Relaxed structures: Pt13In9 with Ga on 4 of 9 In sites

The cell and atoms relaxed within their starting symmetry. The learned potential PET-MAD chose the sites of any additives.

The crystal (Ga4In5Pt13), relaxed in r2SCAN:
{"group": "Cm", "cell": {"a": 11.121, "b": 8.507, "c": 9.581, "beta": 125.47}, "sites": [["Ga", "2a", 0.0789, 0, 0.8951], ["Ga", "2a", 0.43, 0.5, 0.1087], ["Ga", "2a", 0.4906, 0, 0.1735], ["Ga", "2a", 0.4926, 0.5, 0.4912], ["In", "2a", 0.0353, 0.5, 0.8285], ["In", "4b", 0.2246, 0.2821, 0.6823], ["In", "4b", 0.2689, 0.2049, 0.316], ["Pt", "2a", 0.2348, 0.5, 0.4735], ["Pt", "2a", 0.239, 0.5, 0.1862], ["Pt", "2a", 0.2401, 0, 0.5246], ["Pt", "2a", 0.3024, 0, 0.8623], ["Pt", "2a", 0.4976, 0, 0.5069], ["Pt", "4b", 0.0029, 0.227, 0.0012], ["Pt", "4b", 0.02, 0.2397, 0.3179], ["Pt", "4b", 0.2463, 0.257, 0.9913], ["Pt", "4b", 0.4666, 0.2864, 0.6659]]}
